Relaxed structures: KSc3VP4

One point defect at a time was put into KSc3VP4: K vacancy; V vacancy; K interstitial. The perfect cell has 36 atoms. Its lattice was held, and the atoms relaxed.

A neutral K vacancy in KSc3VP4 (P-43m), 36-atom cell, relaxed in LDA (Quantum ESPRESSO):
{"group": "I-43m", "cell": {"a": 12.266}, "sites": [["K", "6b", 0, 0, 0.5], ["P", "8c", 0.1365, 0.1365, 0.1365], ["P", "24g", 0.1358, 0.3514, 0.3514], ["Sc", "24g", 0.0069, 0.2441, 0.7559], ["V", "8c", 0.244, 0.244, 0.244]]}

A neutral V vacancy in KSc3VP4 (P-43m), 36-atom cell, relaxed in LDA (Quantum ESPRESSO):
{"group": "I-43m", "cell": {"a": 12.266}, "sites": [["K", "8c", 0.2464, 0.2464, 0.2464], ["P", "8c", 0.1131, 0.1131, 0.8869], ["P", "24g", 0.1053, 0.1053, 0.391], ["Sc", "12d", 0, 0.25, 0.5], ["Sc", "12e", 0, 0, 0.2361], ["V", "6b", 0, 0, 0.5]]}
